Relaxed structures from a DFT study of the reaction Ge2H6(g) + Cl* → GeH3* + GeH3Cl(g) (exchange with a surface group; the two bonds swap partners) at a surface Si atom on Cl-covered Si(001)-2×1

They can include metastable forms and reference structures, such as a clean host or a free molecule. Learned potentials proposed many of the starting structures, and made any amorphous part.

A slab (Cl16Ge2H38Si112), relaxed in r2SCAN+rVV10 with the first 64 atoms held:
168
Lattice="15.3748 0 0 0 15.3748 0 0 0 27.5" pbc="T T F"
H 1.922 0.789 6
H 5.766 0.789 6
H 9.609 0.789 6
H 13.453 0.789 6
H 1.922 3.055 6
H 5.766 3.055 6
H 9.609 3.055 6
H 13.453 3.055 6
H 1.922 4.633 6
H 5.766 4.633 6
H 9.609 4.633 6
H 13.453 4.633 6
H 1.922 6.899 6
H 5.766 6.899 6
H 9.609 6.899 6
H 13.453 6.899 6
H 1.922 8.476 6
H 5.766 8.476 6
H 9.609 8.476 6
H 13.453 8.476 6
H 1.922 10.742 6
H 5.766 10.742 6
H 9.609 10.742 6
H 13.453 10.742 6
H 1.922 12.32 6
H 5.766 12.32 6
H 9.609 12.32 6
H 13.453 12.32 6
H 1.922 14.586 6
H 5.766 14.586 6
H 9.609 14.586 6
H 13.453 14.586 6
Si 1.922 1.922 6.968
Si 5.766 1.922 6.968
Si 9.609 1.922 6.968
Si 13.453 1.922 6.968
Si 1.922 5.766 6.968
Si 5.766 5.766 6.968
Si 9.609 5.766 6.968
Si 13.453 5.766 6.968
Si 1.922 9.609 6.968
Si 5.766 9.609 6.968
Si 9.609 9.609 6.968
Si 13.453 9.609 6.968
Si 1.922 13.453 6.968
Si 5.766 13.453 6.968
Si 9.609 13.453 6.968
Si 13.453 13.453 6.968
Si 0 1.922 8.327
Si 3.844 1.922 8.327
Si 7.687 1.922 8.327
Si 11.531 1.922 8.327
Si 0 5.766 8.327
Si 3.844 5.766 8.327
Si 7.687 5.766 8.327
Si 11.531 5.766 8.327
Si 0 9.609 8.327
Si 3.844 9.609 8.327
Si 7.687 9.609 8.327
Si 11.531 9.609 8.327
Si 0 13.453 8.327
Si 3.844 13.453 8.327
Si 7.687 13.453 8.327
Si 11.531 13.453 8.327
Si 3.874 0 9.684
Si 7.657 0 9.684
Si 11.562 0 9.684
Si 15.344 0 9.684
Si 3.874 3.844 9.684
Si 7.657 3.844 9.684
Si 11.562 3.844 9.684
Si 15.344 3.844 9.684
Si 3.874 7.687 9.684
Si 7.657 7.687 9.684
Si 11.562 7.687 9.684
Si 15.344 7.687 9.684
Si 3.874 11.531 9.684
Si 7.657 11.531 9.684
Si 11.563 11.531 9.684
Si 15.344 11.531 9.684
Si 1.922 0 10.964
Si 9.61 0 10.963
Si 1.922 3.844 10.964
Si 9.61 3.844 10.964
Si 1.922 7.687 10.964
Si 9.61 7.688 10.963
Si 1.922 11.531 10.965
Si 9.61 11.532 10.963
Si 5.765 -0.001 11.118
Si 13.453 0 11.12
Si 5.765 3.843 11.118
Si 13.453 3.844 11.12
Si 5.765 7.688 11.118
Si 13.453 7.687 11.12
Si 5.765 11.531 11.119
Si 13.453 11.531 11.12
Si 1.922 1.922 12.287
Si 9.611 1.921 12.285
Si 1.922 5.765 12.287
Si 9.61 5.766 12.286
Si 1.922 9.608 12.288
Si 9.611 9.61 12.284
Si 1.922 13.453 12.287
Si 9.609 13.453 12.287
Si 5.764 1.921 12.514
Si 13.452 1.922 12.517
Si 5.763 5.766 12.515
Si 13.452 5.766 12.518
Si 5.764 9.61 12.515
Si 13.453 9.609 12.518
Si 5.765 13.453 12.516
Si 13.453 13.453 12.517
Si 0.093 1.921 13.767
Si 3.75 1.921 13.768
Si 7.78 1.919 13.762
Si 11.438 1.923 13.77
Si 0.093 5.766 13.768
Si 3.75 5.765 13.768
Si 7.778 5.766 13.764
Si 11.437 5.766 13.77
Si 0.094 9.608 13.769
Si 3.751 9.608 13.769
Si 7.781 9.611 13.762
Si 11.438 9.609 13.768
Si 0.093 13.452 13.768
Si 3.751 13.452 13.768
Si 7.78 13.453 13.767
Si 11.438 13.453 13.768
Si 0.712 0 14.981
Si 3.132 0 14.981
Si 8.399 0 14.98
Si 10.818 0 14.982
Si 0.711 3.843 14.981
Si 3.13 3.843 14.982
Si 8.396 3.842 14.971
Si 10.815 3.844 14.984
Si 0.714 7.687 14.983
Si 3.134 7.686 14.985
Si 8.397 7.689 14.974
Si 10.816 7.688 14.982
Si 0.712 11.531 14.982
Si 3.132 11.531 14.982
Si 8.399 11.531 14.98
Si 10.818 11.531 14.981
Cl 0.008 -0.001 16.915
Cl 3.836 0.001 16.916
Cl 7.695 0.003 16.915
Cl 11.521 0.001 16.916
Cl 0.003 3.843 16.914
Cl 3.832 3.846 16.917
Cl 7.677 3.832 16.901
Cl 11.498 3.847 16.925
Cl 0.007 7.686 16.917
Cl 3.843 7.68 16.917
Cl 7.677 7.705 16.904
Cl 11.512 7.69 16.92
Cl 0.009 11.53 16.916
Cl 3.835 11.53 16.917
Cl 7.694 11.529 16.914
Cl 11.521 11.531 16.916
H 5.782 5.508 18.765
H 9.572 5.992 18.96
Ge 6.467 6.072 20.004
H 6.353 7.593 19.96
H 8.887 3.886 20.067
Ge 8.771 5.405 20.115
H 5.721 5.572 21.237
H 9.375 5.892 21.428

A slab (Cl16Ge2H38Si112), relaxed in r2SCAN+rVV10 with the first 64 atoms held:
168
Lattice="15.3748 0 0 0 15.3748 0 0 0 27.5" pbc="T T F"
H 1.922 0.789 6
H 5.766 0.789 6
H 9.609 0.789 6
H 13.453 0.789 6
H 1.922 3.055 6
H 5.766 3.055 6
H 9.609 3.055 6
H 13.453 3.055 6
H 1.922 4.633 6
H 5.766 4.633 6
H 9.609 4.633 6
H 13.453 4.633 6
H 1.922 6.899 6
H 5.766 6.899 6
H 9.609 6.899 6
H 13.453 6.899 6
H 1.922 8.476 6
H 5.766 8.476 6
H 9.609 8.476 6
H 13.453 8.476 6
H 1.922 10.742 6
H 5.766 10.742 6
H 9.609 10.742 6
H 13.453 10.742 6
H 1.922 12.32 6
H 5.766 12.32 6
H 9.609 12.32 6
H 13.453 12.32 6
H 1.922 14.586 6
H 5.766 14.586 6
H 9.609 14.586 6
H 13.453 14.586 6
Si 1.922 1.922 6.968
Si 5.766 1.922 6.968
Si 9.609 1.922 6.968
Si 13.453 1.922 6.968
Si 1.922 5.766 6.968
Si 5.766 5.766 6.968
Si 9.609 5.766 6.968
Si 13.453 5.766 6.968
Si 1.922 9.609 6.968
Si 5.766 9.609 6.968
Si 9.609 9.609 6.968
Si 13.453 9.609 6.968
Si 1.922 13.453 6.968
Si 5.766 13.453 6.968
Si 9.609 13.453 6.968
Si 13.453 13.453 6.968
Si 0 1.922 8.327
Si 3.844 1.922 8.327
Si 7.687 1.922 8.327
Si 11.531 1.922 8.327
Si 0 5.766 8.327
Si 3.844 5.766 8.327
Si 7.687 5.766 8.327
Si 11.531 5.766 8.327
Si 0 9.609 8.327
Si 3.844 9.609 8.327
Si 7.687 9.609 8.327
Si 11.531 9.609 8.327
Si 0 13.453 8.327
Si 3.844 13.453 8.327
Si 7.687 13.453 8.327
Si 11.531 13.453 8.327
Si 3.874 0 9.684
Si 7.657 0 9.684
Si 11.562 0 9.685
Si 15.344 0 9.684
Si 3.874 3.843 9.684
Si 7.657 3.844 9.684
Si 11.563 3.843 9.683
Si 15.344 3.844 9.685
Si 3.874 7.687 9.684
Si 7.657 7.687 9.684
Si 11.562 7.687 9.684
Si 15.344 7.687 9.684
Si 3.874 11.531 9.684
Si 7.657 11.531 9.684
Si 11.562 11.531 9.684
Si 15.344 11.531 9.685
Si 1.922 0 10.965
Si 9.609 0 10.965
Si 1.922 3.844 10.965
Si 9.61 3.842 10.962
Si 1.922 7.687 10.965
Si 9.61 7.687 10.963
Si 1.922 11.531 10.965
Si 9.61 11.531 10.963
Si 5.765 0 11.119
Si 13.453 0 11.12
Si 5.764 3.843 11.118
Si 13.453 3.844 11.12
Si 5.765 7.687 11.117
Si 13.453 7.687 11.12
Si 5.764 11.532 11.118
Si 13.453 11.531 11.12
Si 1.922 1.922 12.287
Si 9.609 1.922 12.287
Si 1.923 5.766 12.288
Si 9.612 5.764 12.283
Si 1.922 9.609 12.288
Si 9.611 9.61 12.285
Si 1.922 13.453 12.287
Si 9.61 13.453 12.287
Si 5.765 1.922 12.517
Si 13.453 1.922 12.517
Si 5.763 5.765 12.514
Si 13.453 5.766 12.518
Si 5.762 9.609 12.513
Si 13.453 9.609 12.518
Si 5.765 13.453 12.516
Si 13.453 13.453 12.517
Si 0.093 1.922 13.769
Si 3.751 1.922 13.768
Si 7.78 1.923 13.77
Si 11.438 1.922 13.768
Si 0.094 5.766 13.769
Si 3.751 5.767 13.77
Si 7.78 5.761 13.758
Si 11.438 5.766 13.769
Si 0.093 9.609 13.769
Si 3.75 9.609 13.769
Si 7.778 9.612 13.76
Si 11.437 9.609 13.771
Si 0.093 13.453 13.769
Si 3.751 13.453 13.769
Si 7.78 13.454 13.766
Si 11.438 13.452 13.77
Si 0.712 0 14.982
Si 3.131 0.001 14.982
Si 8.399 0 14.982
Si 10.818 0 14.982
Si 0.713 3.844 14.983
Si 3.133 3.844 14.982
Si 8.4 3.846 14.983
Si 10.819 3.844 14.981
Si 0.713 7.688 14.984
Si 3.133 7.689 14.986
Si 8.393 7.686 14.963
Si 10.812 7.687 14.983
Si 0.712 11.531 14.983
Si 3.132 11.531 14.984
Si 8.397 11.53 14.977
Si 10.816 11.531 14.984
Cl 0.011 -0.001 16.917
Cl 3.832 0.002 16.917
Cl 11.523 0.002 16.916
Cl 0.013 3.842 16.918
Cl 3.838 3.846 16.916
Cl 11.525 3.844 16.914
Cl 7.698 3.855 16.918
Cl 0.005 7.687 16.917
Cl 3.838 7.693 16.92
Cl 7.657 7.662 16.888
Cl 11.488 7.688 16.927
Cl 0.006 11.53 16.916
Cl 3.835 11.528 16.919
Cl 7.685 11.524 16.908
Cl 11.508 11.527 16.922
Cl 7.695 15.372 16.916
H 5.93 9.878 19.106
H 9.422 9.771 19.23
H 5.856 7.47 19.634
H 9.332 7.375 19.835
Ge 6.408 8.817 20.091
Ge 8.814 8.762 20.196
H 5.821 9.132 21.461
H 9.279 9.097 21.609

A slab (Cl15GeH35Si112), relaxed in r2SCAN+rVV10 with the first 64 atoms held:
163
Lattice="15.3748 0 0 0 15.3748 0 0 0 27.5" pbc="T T F"
H 1.922 0.789 6
H 5.766 0.789 6
H 9.609 0.789 6
H 13.453 0.789 6
H 1.922 3.055 6
H 5.766 3.055 6
H 9.609 3.055 6
H 13.453 3.055 6
H 1.922 4.633 6
H 5.766 4.633 6
H 9.609 4.633 6
H 13.453 4.633 6
H 1.922 6.899 6
H 5.766 6.899 6
H 9.609 6.899 6
H 13.453 6.899 6
H 1.922 8.476 6
H 5.766 8.476 6
H 9.609 8.476 6
H 13.453 8.476 6
H 1.922 10.742 6
H 5.766 10.742 6
H 9.609 10.742 6
H 13.453 10.742 6
H 1.922 12.32 6
H 5.766 12.32 6
H 9.609 12.32 6
H 13.453 12.32 6
H 1.922 14.586 6
H 5.766 14.586 6
H 9.609 14.586 6
H 13.453 14.586 6
Si 1.922 1.922 6.968
Si 5.766 1.922 6.968
Si 9.609 1.922 6.968
Si 13.453 1.922 6.968
Si 1.922 5.766 6.968
Si 5.766 5.766 6.968
Si 9.609 5.766 6.968
Si 13.453 5.766 6.968
Si 1.922 9.609 6.968
Si 5.766 9.609 6.968
Si 9.609 9.609 6.968
Si 13.453 9.609 6.968
Si 1.922 13.453 6.968
Si 5.766 13.453 6.968
Si 9.609 13.453 6.968
Si 13.453 13.453 6.968
Si 0 1.922 8.327
Si 3.844 1.922 8.327
Si 7.687 1.922 8.327
Si 11.531 1.922 8.327
Si 0 5.766 8.327
Si 3.844 5.766 8.327
Si 7.687 5.766 8.327
Si 11.531 5.766 8.327
Si 0 9.609 8.327
Si 3.844 9.609 8.327
Si 7.687 9.609 8.327
Si 11.531 9.609 8.327
Si 0 13.453 8.327
Si 3.844 13.453 8.327
Si 7.687 13.453 8.327
Si 11.531 13.453 8.327
Si 3.873 0 9.682
Si 7.657 0 9.683
Si 11.564 0 9.682
Si 15.343 0 9.685
Si 3.877 3.845 9.685
Si 7.657 3.844 9.684
Si 11.56 3.844 9.684
Si 15.346 3.843 9.683
Si 3.876 7.687 9.684
Si 7.656 7.687 9.685
Si 11.559 7.687 9.685
Si 15.343 7.687 9.685
Si 3.877 11.53 9.685
Si 7.656 11.531 9.684
Si 11.56 11.531 9.684
Si 15.345 11.532 9.683
Si 1.922 0 10.964
Si 9.612 0 10.96
Si 1.923 3.844 10.964
Si 9.608 3.847 10.965
Si 1.922 7.687 10.963
Si 9.608 7.687 10.968
Si 1.923 11.531 10.963
Si 9.607 11.528 10.965
Si 5.763 0 11.115
Si 13.451 0 11.121
Si 5.768 3.849 11.123
Si 13.454 3.842 11.115
Si 5.765 7.687 11.122
Si 13.451 7.687 11.119
Si 5.768 11.526 11.123
Si 13.454 11.533 11.116
Si 1.922 1.922 12.287
Si 9.612 1.921 12.281
Si 1.923 5.766 12.286
Si 9.603 5.767 12.292
Si 1.922 9.609 12.286
Si 9.602 9.608 12.292
Si 1.922 13.452 12.286
Si 9.612 13.454 12.281
Si 5.763 1.921 12.511
Si 13.451 1.923 12.517
Si 5.777 5.77 12.526
Si 13.453 5.761 12.512
Si 5.777 9.604 12.525
Si 13.452 9.614 12.512
Si 5.763 13.454 12.511
Si 13.45 13.452 12.517
Si 0.092 1.922 13.766
Si 3.752 1.922 13.769
Si 7.78 1.917 13.754
Si 11.435 1.924 13.77
Si 0.091 5.764 13.764
Si 3.754 5.766 13.766
Si 7.789 5.797 13.789
Si 11.439 5.757 13.76
Si 0.09 9.61 13.765
Si 3.754 9.61 13.765
Si 7.788 9.578 13.789
Si 11.439 9.618 13.761
Si 0.091 13.454 13.766
Si 3.751 13.453 13.767
Si 7.78 13.458 13.754
Si 11.435 13.451 13.771
Si 0.711 0.001 14.98
Si 3.131 0 14.98
Si 8.398 0 14.975
Si 10.816 0 14.979
Si 0.71 3.844 14.978
Si 3.128 3.845 14.98
Si 8.382 3.842 14.96
Si 10.803 3.844 14.983
Si 0.707 7.687 14.977
Si 3.124 7.688 14.972
Si 10.83 7.687 14.953
Si 0.71 11.531 14.979
Si 3.129 11.53 14.978
Si 8.382 11.533 14.96
Si 10.803 11.531 14.983
Si 8.405 7.688 15.099
H 6.918 7.682 16.173
H 8.715 6.581 16.818
H 8.706 8.79 16.823
Cl 0.008 0.001 16.915
Cl 7.692 0 16.91
Cl 11.517 0.001 16.916
Cl 0.002 3.844 16.912
Cl 3.821 3.848 16.922
Cl 7.633 3.791 16.888
Cl 11.486 3.852 16.927
Cl 0.02 7.686 16.918
Cl 3.811 7.69 16.92
Cl 11.595 7.687 16.874
Cl 0.003 11.531 16.913
Cl 3.823 11.528 16.918
Cl 11.486 11.524 16.928
Cl 7.633 11.581 16.888
Cl 3.833 15.373 16.917
Ge 7.808 7.681 17.571

A slab (Cl15GeH35Si112), relaxed in r2SCAN+rVV10 with the first 64 atoms held:
163
Lattice="15.3748 0 0 0 15.3748 0 0 0 27.5" pbc="T T F"
H 1.922 0.789 6
H 5.766 0.789 6
H 9.609 0.789 6
H 13.453 0.789 6
H 1.922 3.055 6
H 5.766 3.055 6
H 9.609 3.055 6
H 13.453 3.055 6
H 1.922 4.633 6
H 5.766 4.633 6
H 9.609 4.633 6
H 13.453 4.633 6
H 1.922 6.899 6
H 5.766 6.899 6
H 9.609 6.899 6
H 13.453 6.899 6
H 1.922 8.476 6
H 5.766 8.476 6
H 9.609 8.476 6
H 13.453 8.476 6
H 1.922 10.742 6
H 5.766 10.742 6
H 9.609 10.742 6
H 13.453 10.742 6
H 1.922 12.32 6
H 5.766 12.32 6
H 9.609 12.32 6
H 13.453 12.32 6
H 1.922 14.586 6
H 5.766 14.586 6
H 9.609 14.586 6
H 13.453 14.586 6
Si 1.922 1.922 6.968
Si 5.766 1.922 6.968
Si 9.609 1.922 6.968
Si 13.453 1.922 6.968
Si 1.922 5.766 6.968
Si 5.766 5.766 6.968
Si 9.609 5.766 6.968
Si 13.453 5.766 6.968
Si 1.922 9.609 6.968
Si 5.766 9.609 6.968
Si 9.609 9.609 6.968
Si 13.453 9.609 6.968
Si 1.922 13.453 6.968
Si 5.766 13.453 6.968
Si 9.609 13.453 6.968
Si 13.453 13.453 6.968
Si 0 1.922 8.327
Si 3.844 1.922 8.327
Si 7.687 1.922 8.327
Si 11.531 1.922 8.327
Si 0 5.766 8.327
Si 3.844 5.766 8.327
Si 7.687 5.766 8.327
Si 11.531 5.766 8.327
Si 0 9.609 8.327
Si 3.844 9.609 8.327
Si 7.687 9.609 8.327
Si 11.531 9.609 8.327
Si 0 13.453 8.327
Si 3.844 13.453 8.327
Si 7.687 13.453 8.327
Si 11.531 13.453 8.327
Si 3.874 0 9.683
Si 7.657 0 9.683
Si 11.564 0 9.681
Si 15.345 0 9.684
Si 3.877 3.845 9.686
Si 7.656 3.843 9.684
Si 11.558 3.844 9.684
Si 15.343 3.843 9.683
Si 3.875 7.687 9.686
Si 7.656 7.687 9.685
Si 11.558 7.687 9.686
Si 15.343 7.688 9.684
Si 3.877 11.53 9.686
Si 7.657 11.531 9.684
Si 11.563 11.532 9.681
Si 15.346 11.531 9.685
Si 9.612 0.002 10.959
Si 1.921 3.841 10.962
Si 9.606 3.848 10.966
Si 1.921 7.686 10.964
Si 9.605 7.688 10.969
Si 1.924 11.529 10.965
Si 9.612 11.534 10.959
Si 1.923 15.373 10.964
Si 5.764 0 11.116
Si 13.454 0 11.118
Si 5.769 3.849 11.125
Si 13.45 3.843 11.117
Si 5.766 7.687 11.124
Si 13.451 7.687 11.117
Si 5.769 11.526 11.124
Si 13.453 11.531 11.117
Si 1.922 1.92 12.286
Si 9.611 1.922 12.281
Si 1.916 5.762 12.284
Si 9.592 5.766 12.295
Si 1.923 9.606 12.289
Si 9.605 9.617 12.282
Si 1.924 13.451 12.288
Si 9.614 13.456 12.279
Si 5.765 1.921 12.513
Si 13.453 1.922 12.514
Si 5.774 5.771 12.53
Si 13.444 5.764 12.513
Si 5.775 9.604 12.528
Si 13.448 9.61 12.513
Si 5.765 13.453 12.512
Si 13.455 13.453 12.514
Si 0.092 1.92 13.766
Si 3.751 1.919 13.766
Si 7.781 1.92 13.757
Si 11.438 1.922 13.765
Si 0.084 5.76 13.763
Si 3.747 5.761 13.763
Si 7.783 5.792 13.804
Si 11.428 5.766 13.762
Si 0.087 9.611 13.763
Si 3.753 9.603 13.773
Si 7.796 9.593 13.779
Si 11.432 9.607 13.762
Si 3.753 13.45 13.769
Si 0.094 13.451 13.767
Si 7.783 13.459 13.755
Si 11.441 13.454 13.765
Si 8.4 0.001 14.975
Si 10.819 0 14.978
Si 0.709 3.842 14.98
Si 3.129 3.841 14.978
Si 8.396 3.839 14.973
Si 10.815 3.843 14.976
Si 0.695 7.685 14.971
Si 3.109 7.678 14.972
Si 10.806 7.686 14.977
Si 0.711 11.529 14.981
Si 3.132 11.526 14.981
Si 8.402 11.538 14.961
Si 10.819 11.531 14.972
Si 0.713 15.373 14.979
Si 3.131 15.373 14.981
Si 8.39 7.701 15.065
Cl 0.007 -0.001 16.914
Cl 11.522 0 16.913
Cl 0.005 3.842 16.915
Cl 3.838 3.839 16.912
Cl 7.701 3.783 16.915
Cl 11.513 3.847 16.914
Cl 3.756 7.638 16.93
Cl 0.005 7.686 16.91
Cl 11.609 7.675 16.881
Cl 0.007 11.528 16.916
Cl 3.842 11.516 16.916
Cl 11.511 11.524 16.913
Cl 7.713 11.587 16.907
Cl 3.834 15.373 16.916
Cl 7.69 15.371 16.907
Ge 7.677 7.911 17.339
H 6.414 8.756 17.367
H 7.413 6.545 17.947
H 8.792 8.62 18.093
